Relaxed structures: Fm-3m Rb2PtCl6(100) on Pm-3m RbCaF3(100)

2 cells of Rb2PtCl6(100) on 5 of RbCaF3(100), with [010] along [012]; the film is strained by +0.9% and +0.9% in the plane and −0.7% along its normal. The learned potential PET-MAD placed the film on the substrate, for up to three pairs of terminations. DFT then relaxed up to 6 Å on each side of the interface, with the rest of the substrate held and the rest of the film rigid, and the same atoms of each slab alone.

The interface (25 Ca, 48 Cl, 75 F, 8 Pt and 41 Rb atoms), relaxed in r2SCAN+rVV10:
197
Lattice="4.4376 8.8753 0 -8.8753 4.4376 0 0 0 56" pbc="T T F"
F -2.22 2.223 7.192
F -6.658 6.66 7.192
F -2.221 6.66 7.192
F 2.217 6.66 7.192
F -2.22 11.098 7.192
Rb -4.439 4.436 7.411
Rb -0.002 4.436 7.411
Rb -4.439 8.874 7.411
Rb -0.002 8.874 7.411
Rb 4.436 8.874 7.411
Ca -2.224 2.217 9.394
F -0.004 2.214 9.427
F -6.662 4.437 9.431
F -2.224 4.437 9.431
F 2.213 4.437 9.431
Ca -6.662 6.655 9.394
F -4.442 6.652 9.427
Ca -2.224 6.655 9.394
F -0.004 6.652 9.427
Ca 2.214 6.655 9.394
F -2.224 8.875 9.431
F 2.213 8.875 9.431
F -4.442 11.09 9.427
Ca -2.224 11.092 9.394
F -0.004 11.09 9.427
F -2.218 2.222 11.626
F -6.656 6.659 11.626
F -2.218 6.659 11.626
F 2.22 6.659 11.626
F -2.218 11.097 11.626
Rb -4.444 4.434 11.657
Rb -0.006 4.434 11.657
Rb -4.444 8.871 11.657
Rb -0.006 8.871 11.657
Rb 4.432 8.871 11.657
F -4.438 2.219 13.842
Ca -2.219 2.219 13.842
F 0 2.219 13.842
F -6.657 4.438 13.842
F -2.219 4.438 13.842
F 2.219 4.438 13.842
Ca -6.657 6.657 13.842
F -4.438 6.656 13.842
Ca -2.219 6.657 13.842
F 0 6.657 13.842
Ca 2.219 6.657 13.842
F -2.219 8.875 13.842
F 2.219 8.875 13.842
F -4.438 11.094 13.842
Ca -2.219 11.094 13.842
Rb 0 0 16.061
F -2.219 2.219 16.061
Rb -4.438 4.438 16.061
Rb 0 4.438 16.061
F -6.657 6.657 16.061
F -2.219 6.657 16.061
F 2.219 6.657 16.061
Rb -4.438 8.875 16.061
Rb 0 8.875 16.061
F -2.219 11.094 16.061
F -4.438 2.219 18.28
Ca -2.219 2.219 18.28
F 0 2.219 18.28
F -6.657 4.438 18.28
F -2.219 4.438 18.28
F 2.219 4.438 18.28
Ca -6.657 6.657 18.28
F -4.438 6.656 18.28
Ca -2.219 6.657 18.28
F 0 6.657 18.28
Ca 2.219 6.657 18.28
F -2.219 8.875 18.28
F 2.219 8.875 18.28
F -4.438 11.094 18.28
Ca -2.219 11.094 18.28
Rb 0 0 20.498
F -2.219 2.219 20.498
Rb -4.438 4.438 20.498
Rb 0 4.438 20.498
F -6.657 6.657 20.498
F -2.219 6.657 20.498
F 2.219 6.657 20.498
Rb -4.438 8.875 20.498
Rb 0 8.875 20.498
F -2.219 11.094 20.498
F -4.438 2.219 22.717
Ca -2.219 2.219 22.717
F 0 2.219 22.717
F -6.657 4.438 22.717
F -2.219 4.438 22.717
F 2.219 4.438 22.717
Ca -6.657 6.657 22.717
F -4.438 6.656 22.717
Ca -2.219 6.657 22.717
F 0 6.657 22.717
Ca 2.219 6.657 22.717
F -2.219 8.875 22.717
F 2.219 8.875 22.717
F -4.438 11.094 22.717
Ca -2.219 11.094 22.717
F -2.272 2.52 24.909
Rb 0.001 4.439 24.919
Rb -8.732 4.48 24.887
Rb -4.411 4.458 24.924
F 2.279 6.354 24.908
F -2.146 6.586 24.946
F -6.728 6.726 24.947
Rb -0.143 8.841 24.889
Rb -4.46 8.853 24.916
F -2.22 11.1 24.953
F 2.22 8.877 26.355
F -4.436 6.659 26.671
F 0.043 2.199 26.939
F -0.039 6.679 26.937
Ca -2.148 2.118 27.014
Ca 2.152 6.76 27.01
F -6.551 4.439 27.092
Ca -2.255 6.638 27.148
F -2.313 8.878 27.073
Ca -2.218 11.096 27.118
Ca -6.617 6.681 27.15
F -4.462 11.124 27.287
F 0.026 11.07 27.277
F -2.305 4.372 27.383
F -6.57 8.947 27.386
Cl 2.209 8.883 29.261
Cl -4.443 6.676 29.475
Rb -3.664 3.497 29.659
Rb -5.242 9.851 29.676
Cl -1.261 2.143 31.601
Cl 1.243 6.767 31.62
Pt 2.21 8.893 31.605
Cl 0.081 9.856 31.635
Cl -4.536 12.37 31.643
Cl -2.377 5.588 31.817
Pt -4.442 6.674 31.825
Cl -6.508 7.759 31.827
Cl -5.579 4.637 31.867
Cl -3.306 8.713 31.864
Cl 2.213 8.902 33.933
Rb -7.829 5.592 34.143
Cl -4.439 6.674 34.143
Rb -1.058 7.758 34.142
Rb -3.342 3.316 34.177
Rb -5.543 10.036 34.181
Cl -0.007 4.456 34.266
Cl -2.225 11.113 34.267
Cl -1.036 2.362 36.598
Cl -5.631 4.335 36.595
Pt -0.005 4.457 36.597
Cl -2.1 5.488 36.599
Cl 1.026 6.554 36.595
Cl -6.785 7.861 36.598
Cl -3.255 9.018 36.598
Cl -0.128 10.079 36.598
Pt -2.224 11.113 36.597
Cl -4.319 12.144 36.599
Cl -0.003 4.458 38.93
Cl -2.222 11.114 38.93
Rb -3.333 3.347 39.038
Rb -7.77 5.566 39.041
Rb -1.114 7.785 39.041
Rb -5.552 10.003 39.038
Cl -4.443 6.676 39.149
Cl 2.213 8.895 39.149
Cl -1.193 2.116 41.478
Cl -5.473 4.581 41.481
Cl -2.347 5.642 41.482
Pt -4.443 6.676 41.481
Cl 1.183 6.799 41.481
Cl -6.538 7.707 41.483
Cl -3.412 8.773 41.478
Pt 2.214 8.895 41.481
Cl 0.118 9.925 41.483
Cl -4.566 12.298 41.482
Cl -4.442 6.676 43.817
Cl 2.215 8.895 43.817
Rb -7.774 5.564 43.908
Rb -1.117 7.783 43.908
Rb -3.336 3.347 43.976
Rb -5.555 10.004 43.976
Cl -0.011 4.46 44.102
Cl -2.23 11.117 44.102
Cl -1.056 2.369 46.408
Cl -5.614 4.33 46.406
Pt -0.007 4.459 46.432
Cl -2.104 5.491 46.416
Cl 1.043 6.549 46.406
Cl -6.786 7.86 46.405
Cl -3.274 9.025 46.408
Cl -0.129 10.079 46.405
Pt -2.225 11.116 46.432
Cl -4.323 12.148 46.416
Rb -7.766 5.567 48.456
Rb -1.109 7.786 48.456
Cl 0.001 4.456 48.786
Cl -2.217 11.113 48.786

The strained slab of Fm-3m Rb2PtCl6(100) alone (48 Cl, 8 Pt and 16 Rb atoms), relaxed in r2SCAN+rVV10:
72
Lattice="4.4376 8.8753 0 -8.8753 4.4376 0 0 0 33.6" pbc="T T F"
Cl -4.449 6.673 7.087
Cl 2.208 8.893 7.084
Rb -3.34 3.346 7.396
Rb -5.557 10.001 7.396
Pt -4.441 6.676 9.431
Pt 2.215 8.895 9.428
Cl -1.175 2.106 9.454
Cl -5.491 4.59 9.464
Cl -2.35 5.638 9.455
Cl 1.167 6.809 9.462
Cl -6.534 7.712 9.464
Cl -3.393 8.762 9.456
Cl 0.123 9.931 9.461
Cl -4.569 12.296 9.453
Cl -4.436 6.678 11.762
Cl 2.22 8.897 11.758
Rb -3.332 3.349 11.938
Rb -7.771 5.568 11.871
Rb -1.112 7.785 11.871
Rb -5.55 10.005 11.938
Cl -0.005 4.459 12.029
Cl -2.224 11.115 12.029
Cl -1.034 2.365 14.361
Cl -5.629 4.338 14.359
Pt -0.003 4.46 14.361
Cl -2.099 5.491 14.363
Cl 1.027 6.557 14.359
Cl -6.783 7.864 14.362
Cl -3.253 9.022 14.361
Cl -0.127 10.083 14.362
Pt -2.222 11.117 14.361
Cl -4.318 12.148 14.363
Cl -0.002 4.461 16.694
Cl -2.221 11.118 16.694
Rb -3.331 3.35 16.802
Rb -7.769 5.569 16.805
Rb -1.112 7.788 16.805
Rb -5.55 10.007 16.802
Cl -4.442 6.679 16.913
Cl 2.215 8.898 16.913
Cl -1.192 2.12 19.242
Cl -5.472 4.584 19.245
Cl -2.346 5.645 19.246
Pt -4.441 6.679 19.245
Cl 1.185 6.803 19.245
Cl -6.536 7.71 19.247
Cl -3.411 8.776 19.242
Pt 2.216 8.898 19.245
Cl 0.12 9.929 19.247
Cl -4.564 12.302 19.246
Cl -4.44 6.679 21.581
Cl 2.216 8.898 21.581
Rb -3.334 3.351 21.74
Rb -7.772 5.568 21.672
Rb -1.115 7.787 21.672
Rb -5.553 10.007 21.74
Cl -0.01 4.464 21.866
Cl -2.229 11.12 21.866
Cl -1.054 2.372 24.172
Cl -5.612 4.333 24.17
Pt -0.005 4.463 24.196
Cl -2.103 5.495 24.18
Cl 1.044 6.552 24.17
Cl -6.784 7.864 24.169
Cl -3.273 9.029 24.172
Cl -0.128 10.083 24.169
Pt -2.224 11.119 24.196
Cl -4.321 12.151 24.18
Rb -7.764 5.571 26.22
Rb -1.108 7.79 26.22
Cl 0.003 4.46 26.55
Cl -2.216 11.116 26.55

The interface (25 Ca, 48 Cl, 75 F, 8 Pt and 41 Rb atoms), relaxed in r2SCAN+rVV10:
197
Lattice="4.4376 8.8753 0 -8.8753 4.4376 0 0 0 56" pbc="T T F"
F -6.664 4.437 7.145
F -2.227 4.437 7.145
F 2.211 4.437 7.145
F -2.227 8.875 7.145
F 2.211 8.875 7.145
Ca -2.222 2.218 7.155
F -0.003 2.216 7.15
Ca -6.66 6.655 7.155
F -4.441 6.654 7.15
Ca -2.222 6.655 7.155
F -0.003 6.654 7.15
Ca 2.216 6.655 7.155
F -4.441 11.091 7.15
Ca -2.222 11.093 7.155
F -0.003 11.091 7.15
F -2.218 2.219 9.314
Rb -4.441 4.438 9.293
Rb -0.003 4.438 9.293
F -6.655 6.656 9.314
F -2.218 6.656 9.314
F 2.22 6.656 9.314
Rb -4.441 8.875 9.293
Rb -0.003 8.875 9.293
Rb 4.434 8.875 9.293
F -2.218 11.094 9.314
F -4.438 2.219 11.536
Ca -2.219 2.219 11.536
F 0 2.219 11.536
F -6.657 4.438 11.536
F -2.219 4.438 11.536
F 2.219 4.438 11.536
Ca -6.657 6.657 11.536
F -4.438 6.656 11.536
Ca -2.219 6.657 11.536
F 0 6.657 11.536
Ca 2.219 6.657 11.536
F -2.219 8.875 11.536
F 2.219 8.875 11.536
F -4.438 11.094 11.536
Ca -2.219 11.094 11.536
Rb 0 0 13.755
F -2.219 2.219 13.755
Rb -4.438 4.438 13.755
Rb 0 4.438 13.755
F -6.657 6.657 13.755
F -2.219 6.657 13.755
F 2.219 6.657 13.755
Rb -4.438 8.875 13.755
Rb 0 8.875 13.755
F -2.219 11.094 13.755
F -4.438 2.219 15.973
Ca -2.219 2.219 15.973
F 0 2.219 15.973
F -6.657 4.438 15.973
F -2.219 4.438 15.973
F 2.219 4.438 15.973
Ca -6.657 6.657 15.973
F -4.438 6.656 15.973
Ca -2.219 6.657 15.973
F 0 6.657 15.973
Ca 2.219 6.657 15.973
F -2.219 8.875 15.973
F 2.219 8.875 15.973
F -4.438 11.094 15.973
Ca -2.219 11.094 15.973
Rb 0 0 18.192
F -2.219 2.219 18.192
Rb -4.438 4.438 18.192
Rb 0 4.438 18.192
F -6.657 6.657 18.192
F -2.219 6.657 18.192
F 2.219 6.657 18.192
Rb -4.438 8.875 18.192
Rb 0 8.875 18.192
F -2.219 11.094 18.192
F -4.438 2.219 20.411
Ca -2.219 2.219 20.411
F 0 2.219 20.411
F -6.657 4.438 20.411
F -2.219 4.438 20.411
F 2.219 4.438 20.411
Ca -6.657 6.657 20.411
F -4.438 6.656 20.411
Ca -2.219 6.657 20.411
F 0 6.657 20.411
Ca 2.219 6.657 20.411
F -2.219 8.875 20.411
F 2.219 8.875 20.411
F -4.438 11.094 20.411
Ca -2.219 11.094 20.411
Rb -4.428 4.438 22.59
Rb 0.004 4.435 22.588
Rb -8.856 4.472 22.583
F 2.153 6.577 22.585
F -6.696 6.654 22.622
Rb -4.456 8.851 22.584
Rb -0.002 8.871 22.591
F -2.159 11.175 22.589
F -2.186 2.396 22.669
F -2.198 6.487 22.659
F 2.231 8.894 24.538
F -2.218 8.858 24.581
F -4.441 6.619 24.723
F -4.437 11.091 24.706
F -4.406 2.237 24.846
F -6.686 4.433 24.826
Ca 2.188 6.692 24.773
F -6.639 8.895 24.784
Ca -2.188 11.069 24.78
Ca -2.185 2.22 24.944
F 0.022 2.245 24.892
Ca -2.245 6.64 24.926
F -0.028 6.647 24.87
Ca -6.647 6.665 24.854
F -2.217 4.432 25.329
Rb -4.514 9.027 26.694
Rb -4.38 13.098 26.723
Rb -0.035 8.879 26.809
F 2.193 6.747 26.944
F -2.184 11.046 26.949
Rb -4.698 4.401 26.997
Rb 0.299 4.507 27.04
F -6.494 6.757 27.049
F -2.116 1.58 27.092
F -2.377 7.209 27.089
Cl -2.272 4.332 29.38
Cl -4.542 11.005 29.401
Rb -1.422 1.027 29.68
Rb -3.209 7.63 29.664
Cl -0.199 3.259 31.738
Cl -7.935 4.238 31.721
Pt -2.265 4.345 31.736
Cl -2.38 10.009 31.73
Pt -4.494 11.001 31.732
Cl -3.388 2.298 31.799
Cl -4.336 5.423 31.755
Cl -1.148 6.394 31.757
Cl 2.268 7.557 31.794
Cl -5.492 8.89 31.751
Cl -2.252 4.356 34.054
Cl -4.463 11.001 34.061
Rb -1.161 1.002 34.205
Rb -5.625 3.259 34.157
Rb 1.089 5.43 34.162
Rb -3.362 7.691 34.198
Cl -6.704 6.563 34.284
Cl -0.05 8.783 34.284
Cl -3.454 2.005 36.613
Cl 0.077 3.158 36.617
Cl -7.734 4.469 36.615
Cl -4.607 5.53 36.616
Pt -6.703 6.564 36.615
Cl -1.077 6.688 36.615
Cl 2.049 7.749 36.616
Cl -5.672 8.661 36.613
Pt -0.046 8.783 36.615
Cl -2.142 9.814 36.617
Cl -6.701 6.565 38.948
Cl -0.045 8.784 38.948
Rb -1.156 1.017 39.056
Rb -5.593 3.235 39.059
Rb 1.064 5.454 39.059
Rb -3.375 7.673 39.056
Cl -2.266 4.345 39.167
Cl -4.484 11.002 39.167
Cl -3.296 2.25 41.499
Cl -0.17 3.312 41.5
Cl -7.891 4.223 41.496
Pt -2.265 4.345 41.499
Cl -4.361 5.376 41.501
Cl -1.235 6.442 41.496
Cl 2.296 7.595 41.501
Cl -5.515 8.907 41.499
Cl -2.389 9.968 41.5
Pt -4.484 11.002 41.499
Cl -2.264 4.345 43.834
Cl -4.483 11.002 43.834
Rb -5.596 3.234 43.926
Rb 1.06 5.453 43.926
Rb -1.158 1.017 43.994
Rb -3.377 7.674 43.994
Cl -6.709 6.568 44.12
Cl -0.053 8.787 44.12
Cl -3.436 2 46.424
Cl 0.073 3.161 46.434
Cl -7.753 4.476 46.426
Cl -4.608 5.53 46.423
Pt -6.704 6.567 46.45
Cl -1.097 6.695 46.426
Cl 2.048 7.749 46.423
Cl -5.655 8.656 46.424
Pt -0.048 8.786 46.45
Cl -2.146 9.817 46.434
Rb -5.588 3.237 48.474
Rb 1.068 5.456 48.474
Cl -6.696 6.564 48.804
Cl -0.04 8.782 48.804
